Relaxed structures: I41md NbP(001) on P42/nmc HfO2(001)

5 cells of NbP(001) on 4 of HfO2(001), with [2-10] along [100]; the film is strained by −4.4% and −4.4% in the plane and +4.0% along its normal. The learned potential PET-MAD placed the film on the substrate, for up to three pairs of terminations. DFT then relaxed up to 6 Å on each side of the interface, with the rest of the substrate held and the rest of the film rigid, and the same atoms of each slab alone.

The interface (28 Hf, 25 Nb, 56 O and 25 P atoms), relaxed in r2SCAN+rVV10:
134
Lattice="7.1284 0 0 0 7.1284 0 0 0 46.08" pbc="T T F"
O 1.755 0.008 6.955
O 5.319 0.008 6.955
O 1.755 3.572 6.955
O 5.319 3.572 6.955
Hf 1.76 1.789 7.899
Hf 5.324 1.789 7.899
Hf 1.76 5.354 7.899
Hf 5.324 5.354 7.899
O 3.543 1.791 8.833
O 7.107 1.791 8.833
O 3.543 5.355 8.833
O 7.107 5.355 8.833
O 1.761 0.007 9.564
O 5.325 0.007 9.564
O 1.761 3.571 9.564
O 5.325 3.571 9.564
Hf 3.541 0.001 10.537
Hf 7.105 0.001 10.537
Hf 3.541 3.565 10.537
Hf 7.105 3.565 10.537
O 3.56 1.783 11.536
O 7.124 1.783 11.536
O 3.56 5.347 11.536
O 7.124 5.347 11.536
O 1.784 0 12.134
O 5.348 0 12.134
O 1.784 3.564 12.134
O 5.348 3.564 12.134
Hf 1.782 1.782 13.147
Hf 5.346 1.782 13.147
Hf 1.782 5.346 13.147
Hf 5.346 5.346 13.147
O 0 1.782 14.186
O 3.564 1.782 14.186
O 0 5.346 14.186
O 3.564 5.346 14.186
O 1.782 0 14.685
O 5.346 0 14.685
O 1.782 3.564 14.685
O 5.346 3.564 14.685
Hf 0 0 15.724
Hf 3.564 0 15.724
Hf 0 3.564 15.724
Hf 3.564 3.564 15.724
O 0 1.782 16.762
O 3.564 1.782 16.762
O 0 5.346 16.762
O 3.564 5.346 16.762
O 1.782 0 17.261
O 5.346 0 17.261
O 1.782 3.564 17.261
O 5.346 3.564 17.261
Hf 1.782 1.782 18.3
Hf 5.346 1.782 18.3
Hf 1.782 5.346 18.3
Hf 5.346 5.346 18.3
O 3.571 5.483 19.242
O 3.561 1.712 19.296
O 0.013 1.904 19.332
O 7.11 5.255 19.381
O 1.83 3.604 19.837
O 5.415 0.038 19.852
O 5.28 3.526 19.935
O 1.673 7.082 19.94
Hf 0.05 3.523 20.815
Hf 3.597 7.095 20.769
Hf 3.531 3.457 20.95
Hf 7.078 7.035 21.073
O 3.042 1.65 21.734
O 3.52 5.338 21.722
O 7.003 1.822 21.994
O 6.708 5.171 22.016
O 5.169 0.064 22.506
O 1.621 3.63 22.536
O 4.812 3.37 22.698
O 1.292 6.96 22.725
Hf 1.805 1.744 23.404
Hf 4.775 5.301 23.38
Hf 5.516 1.748 23.681
Hf 1.04 5.202 23.73
O 3.587 1.32 24.28
O 2.997 5.599 24.285
O 0.243 1.42 24.711
O 6.296 5.71 24.702
Nb 6.843 0 26.271
Nb 3.997 1.528 26.273
Nb 1.037 2.831 26.328
Nb 5.511 4.292 26.343
Nb 2.561 5.612 26.287
P 1.889 0.677 27.283
P 3.271 3.567 27.334
P 4.667 6.455 27.285
P 6.083 2.128 27.357
P 0.474 4.997 27.354
Nb 2.555 2.136 29.242
Nb 3.99 4.998 29.243
Nb 5.411 0.707 29.261
Nb 6.837 3.567 29.259
Nb 1.136 6.427 29.262
P 3.273 0.004 30.302
P 0.419 1.438 30.31
P 4.693 2.85 30.301
P 1.853 4.284 30.301
P 6.127 5.695 30.311
Nb 1.848 0.717 32.246
Nb 6.125 2.142 32.246
Nb 3.273 3.568 32.246
Nb 0.422 4.994 32.246
Nb 4.699 6.419 32.246
P 6.837 0.004 33.271
P 3.986 1.43 33.271
P 1.134 2.856 33.271
P 5.411 4.282 33.271
P 2.56 5.707 33.271
Nb 3.271 0.006 35.192
Nb 0.42 1.432 35.192
Nb 4.697 2.858 35.192
Nb 1.845 4.283 35.192
Nb 6.122 5.709 35.192
P 5.409 0.718 36.234
P 2.557 2.143 36.234
P 6.835 3.569 36.234
P 3.983 4.995 36.234
P 1.132 6.421 36.234
Nb 6.832 0.005 38.185
Nb 3.981 1.431 38.185
Nb 1.129 2.857 38.185
Nb 5.406 4.282 38.185
Nb 2.555 5.708 38.185
P 1.843 0.717 39.192
P 6.12 2.142 39.192
P 3.269 3.568 39.192
P 0.417 4.994 39.192
P 4.694 6.419 39.192

The strained slab of I41md NbP(001) alone (25 Nb and 25 P atoms), relaxed in r2SCAN+rVV10:
50
Lattice="7.1284 0 0 0 7.1284 0 0 0 25.92" pbc="T T F"
Nb 6.837 0.005 6.489
Nb 3.986 1.431 6.489
Nb 1.135 2.856 6.489
Nb 5.411 4.282 6.489
Nb 2.56 5.708 6.489
P 1.847 0.718 7.455
P 6.124 2.144 7.455
P 3.273 3.569 7.455
P 0.422 4.995 7.455
P 4.699 6.421 7.455
Nb 5.412 0.718 9.383
Nb 2.56 2.144 9.383
Nb 6.837 3.569 9.383
Nb 3.986 4.995 9.383
Nb 1.134 6.421 9.383
P 3.273 0.005 10.439
P 0.421 1.431 10.439
P 4.699 2.857 10.439
P 1.847 4.282 10.439
P 6.124 5.708 10.439
Nb 1.847 0.718 12.372
Nb 6.124 2.144 12.372
Nb 3.273 3.57 12.372
Nb 0.422 4.995 12.372
Nb 4.699 6.421 12.372
P 6.837 0.006 13.397
P 3.985 1.432 13.397
P 1.134 2.857 13.397
P 5.411 4.283 13.397
P 2.56 5.709 13.397
Nb 3.271 0.008 15.318
Nb 0.419 1.433 15.318
Nb 4.696 2.859 15.318
Nb 1.845 4.285 15.318
Nb 6.122 5.71 15.318
P 5.408 0.719 16.36
P 2.557 2.145 16.36
P 6.834 3.571 16.36
P 3.983 4.996 16.36
P 1.131 6.422 16.36
Nb 6.832 0.007 18.311
Nb 3.98 1.432 18.311
Nb 1.129 2.858 18.311
Nb 5.406 4.284 18.311
Nb 2.554 5.709 18.311
P 1.842 0.718 19.318
P 6.12 2.144 19.318
P 3.268 3.569 19.318
P 0.417 4.995 19.318
P 4.694 6.421 19.318
